Relaxed surfaces of Zr2NSc (R3m)

Miller indices refer to the conventional cell with roughly a = 3.2 Å, c = 116.8 Å. A slab's termination, or an adsorbate's site, needn't be the most stable one. Unless it was free, the lattice is the bulk crystal's, which may come from another functional.

A (0001) slab (5 N, 5 Sc and 10 Zr atoms), relaxed in r2SCAN with the first 14 atoms held:
20
Lattice="3.2134 0 0 -1.6067 2.7829 0 0 0 51.2316" pbc="T T F"
Zr 0 0 12.624
Zr 0 1.855 15.235
Zr 0 0 17.825
Zr 0 1.855 20.43
Zr 0 0 23.032
Zr 0 1.855 25.622
Zr 0 0 28.227
Zr 0 1.855 30.875
N 1.607 0.928 32.182
Sc 0 0 33.496
N 0 1.855 34.787
Sc 1.607 0.928 36.056
N 0 0 37.381
Sc 0 1.855 38.625
Zr 0 0 7.532
Zr 0 1.855 9.971
N 1.607 0.928 39.977
Sc 0 0 41.182
N 0 1.855 42.614
Sc 1.607 0.928 43.732

A (1 0 -1 25) slab (25 N, 25 Sc and 50 Zr atoms), relaxed in r2SCAN with the first 30 atoms held:
100
Lattice="3.2134 0 0 -1.6067 45.4285 0 0 0 26.1348" pbc="T T F"
Sc 1.607 14.047 11.012
N 0 15.75 11.08
Zr 0 26.394 11.233
Sc 1.607 17.186 11.306
Zr 1.607 20.568 11.456
Zr 0 2.816 12.286
N 1.607 4.414 12.416
Sc 0 6.017 12.543
Zr 0 42.307 12.574
N 1.607 7.6 12.682
Zr 1.607 0.065 12.84
Sc 0 9.165 12.831
Zr 1.607 36.421 12.832
N 1.607 10.778 12.953
Sc 0 12.321 13.115
Zr 0 30.534 13.091
Zr 1.607 39.606 13.099
N 1.607 13.962 13.22
Sc 0 15.468 13.405
Zr 1.607 24.636 13.356
Zr 0 33.708 13.364
N 1.607 17.17 13.473
Zr 1.607 27.815 13.626
Sc 0 18.607 13.699
Zr 0 21.988 13.849
Zr 1.607 4.236 14.679
N 0 5.834 14.809
Sc 1.607 7.437 14.936
Zr 1.607 43.728 14.967
N 0 9.021 15.075
Zr 0 0.187 7.522
N 1.607 1.586 7.601
Sc 0 3.318 7.878
Zr 0 39.449 7.872
N 1.607 4.79 7.966
Zr 1.607 33.577 8.125
Zr 0 42.696 8.087
Sc 0 6.4 8.162
N 1.607 7.969 8.262
Sc 0 9.505 8.428
Zr 0 27.711 8.377
Zr 1.607 36.805 8.377
N 1.607 11.143 8.528
Zr 1.607 21.844 8.621
Zr 0 30.937 8.623
Sc 0 12.6 8.685
N 1.607 14.327 8.779
Sc 0 15.676 8.911
Zr 1.607 25.086 8.909
Zr 0 19.257 9.17
Zr 1.607 1.398 9.935
N 0 3.026 10.011
Zr 1.607 40.863 10.112
Sc 1.607 4.609 10.197
N 0 6.202 10.3
Zr 1.607 44.074 10.334
Zr 0 34.942 10.397
Sc 1.607 7.762 10.471
N 0 9.365 10.577
Zr 1.607 29.079 10.642
Sc 1.607 10.911 10.747
Zr 0 38.147 10.685
N 0 12.532 10.835
Zr 0 23.209 10.89
Zr 1.607 32.243 10.951
Sc 1.607 10.597 15.179
Zr 0 37.878 15.25
Zr 0 1.523 15.298
N 0 12.171 15.341
Sc 1.607 13.744 15.458
Zr 1.607 31.977 15.511
Zr 0 41.047 15.55
N 0 15.337 15.615
Sc 1.607 16.884 15.742
Zr 0 26.052 15.736
Zr 1.607 35.173 15.806
N 0 18.538 15.896
Sc 1.607 20.029 16.077
Zr 0 29.259 16.072
Zr 1.607 23.373 16.305
Zr 0 5.748 17.043
N 1.607 7.234 17.175
Sc 0 8.919 17.233
Zr 0 45.074 17.285
N 1.607 10.411 17.394
Zr 1.607 2.935 17.539
Sc 0 12.005 17.493
Zr 1.607 39.189 17.577
N 1.607 13.581 17.667
Sc 0 15.108 17.764
Zr 0 33.299 17.823
Zr 1.607 42.441 17.804
N 1.607 16.761 17.954
Sc 0 18.207 18.057
Zr 1.607 27.368 18.06
Zr 0 36.542 18.07
N 1.607 19.958 18.261
Zr 1.607 30.638 18.322
Sc 0 21.303 18.523
Zr 0 24.684 18.559

A (1 0 -1 34) slab (25 N, 25 Sc and 50 Zr atoms), relaxed in r2SCAN with the first 37 atoms held:
100
Lattice="3.2134 0 0 0 50.2063 0 0 0 25.7023" pbc="T T F"
Zr 1.607 17.428 11.514
Zr 0 30.706 11.523
Zr 1.607 44.044 11.485
Zr 0 27.525 11.707
Zr 1.607 40.852 11.677
N 0 12.605 11.83
Sc 1.607 14.059 11.849
N 0 9.394 12.039
Sc 1.607 10.911 12.006
N 0 6.204 12.23
Sc 1.607 7.755 12.17
Sc 1.607 4.591 12.34
N 0 3.021 12.416
Sc 1.607 1.434 12.505
Zr 1.607 24.911 12.625
Zr 0 38.254 12.583
N 0 50.035 12.608
Zr 1.607 48.435 12.708
Zr 1.607 21.726 12.812
Zr 0 35.064 12.774
Zr 0 45.792 13.65
Zr 0 19.176 13.679
Zr 1.607 32.454 13.688
Zr 0 42.6 13.842
Zr 1.607 29.274 13.872
N 1.607 14.354 13.996
Sc 0 15.808 14.014
N 1.607 11.142 14.204
Sc 0 12.659 14.172
Sc 0 9.503 14.335
N 1.607 7.953 14.395
Sc 0 6.339 14.505
N 1.607 4.769 14.581
Sc 0 3.182 14.67
Zr 1.607 40.002 14.748
N 1.607 1.577 14.774
Zr 0 26.659 14.79
Sc 1.607 10.428 7.537
N 0 9.119 7.575
N 0 5.93 7.802
Sc 1.607 7.375 7.757
Sc 1.607 4.284 7.939
N 0 2.747 7.99
Sc 1.607 1.173 8.118
N 0 49.76 8.154
N 0 46.529 8.262
Sc 1.607 48.284 8.283
Zr 1.607 45.13 8.401
Zr 1.607 21.554 8.494
Zr 0 34.91 8.475
Zr 1.607 18.345 8.566
Zr 0 31.671 8.552
Zr 0 15.775 9.391
Zr 1.607 29.063 9.435
Zr 0 42.35 9.42
N 1.607 10.869 9.628
Zr 1.607 25.763 9.604
Zr 0 39.062 9.574
Sc 0 12.351 9.681
N 1.607 7.642 9.884
Sc 0 9.18 9.865
Sc 0 6.022 10.037
N 1.607 4.462 10.081
Sc 0 2.86 10.208
N 1.607 1.291 10.258
N 1.607 48.312 10.434
Sc 0 49.905 10.388
Zr 0 23.209 10.465
Zr 1.607 36.527 10.468
Zr 0 19.979 10.61
Zr 1.607 33.294 10.581
Zr 0 46.686 10.589
Zr 0 23.453 14.95
Zr 0 50.184 14.885
Zr 1.607 36.842 14.984
Zr 1.607 20.906 15.873
Zr 0 34.231 15.881
Zr 1.607 47.585 15.87
Zr 0 30.989 15.99
Zr 1.607 44.323 15.977
Sc 1.607 14.337 16.234
N 0 16.09 16.173
Sc 1.607 17.478 16.218
N 0 12.879 16.343
Sc 1.607 11.204 16.391
N 0 9.673 16.518
Sc 1.607 8.075 16.567
Sc 1.607 4.962 16.745
N 0 6.481 16.695
N 0 3.297 16.923
Zr 1.607 28.43 16.887
Zr 0 41.778 16.862
Zr 1.607 1.799 16.997
Zr 1.607 25.129 17.089
Zr 0 38.483 17.057
Zr 0 22.613 17.901
Zr 1.607 35.845 17.917
Zr 0 45.955 17.945
Zr 0 49.235 17.876
Zr 1.607 32.604 17.979

A (1 0 -1 10) slab (20 N, 20 Sc and 40 Zr atoms), relaxed in r2SCAN with the first 45 atoms held:
80
Lattice="3.2134 0 0 0 40.1495 0 0 0 29.4684" pbc="T T F"
Sc 0 1.664 11.698
Zr 0 33.724 11.712
N 0 8.404 12.004
N 1.607 3.134 12.302
Zr 0 15.235 12.289
Sc 1.607 9.786 12.629
Zr 1.607 17.909 12.607
Zr 1.607 25.924 12.611
Sc 0 4.583 12.911
Zr 0 28.672 12.912
Zr 0 36.687 12.915
N 0 11.391 13.202
Zr 1.607 39.477 13.206
N 1.607 6.087 13.508
N 0 0.815 13.806
Sc 1.607 12.694 13.846
Zr 1.607 20.863 13.813
Sc 0 7.512 14.123
Zr 0 23.618 14.112
Zr 0 31.632 14.115
Sc 1.607 2.307 14.405
Zr 1.607 34.367 14.419
N 1.607 9.046 14.712
N 0 3.777 15.01
Zr 1.607 15.878 14.996
Sc 0 10.429 15.337
Zr 0 18.552 15.315
Zr 0 26.567 15.318
Sc 1.607 5.226 15.619
Zr 1.607 29.315 15.619
Zr 1.607 37.33 15.623
N 1.607 12.034 15.909
Zr 0 40.12 15.914
N 0 6.73 16.215
N 1.607 1.458 16.514
Zr 0 21.506 16.52
Sc 0 13.337 16.553
Sc 1.607 8.155 16.83
Zr 1.607 24.261 16.819
Zr 1.607 32.275 16.823
Sc 0 2.95 17.113
Zr 0 35.01 17.127
N 0 9.689 17.419
N 1.607 4.42 17.717
Zr 0 16.521 17.704
Zr 0 35.473 7.59
Zr 1.607 38.346 7.876
N 0 39.684 8.359
Zr 0 30.388 8.763
Zr 1.607 33.125 9.024
Sc 1.607 1.095 9.116
N 0 2.493 9.646
Zr 0 25.333 9.964
Zr 1.607 28.042 10.219
Zr 1.607 36.079 10.156
Sc 1.607 3.971 10.306
Zr 0 38.827 10.533
N 0 5.431 10.879
N 1.607 0.203 11.078
Zr 0 20.293 11.161
Zr 1.607 22.987 11.417
Zr 1.607 30.989 11.391
Sc 1.607 6.879 11.477
Sc 1.607 11.107 18.004
Zr 1.607 19.199 18
Zr 1.607 27.191 18.008
Sc 0 5.884 18.243
Zr 0 29.922 18.241
N 0 12.64 18.636
N 1.607 7.373 18.856
Zr 1.607 22.117 19.217
Sc 1.607 14.037 19.257
Sc 0 8.806 19.411
Zr 0 24.835 19.455
N 1.607 10.305 20.062
Zr 1.607 17.072 20.34
Sc 0 11.665 20.596
Zr 0 19.73 20.654
N 1.607 13.213 21.355
Sc 0 14.397 21.977
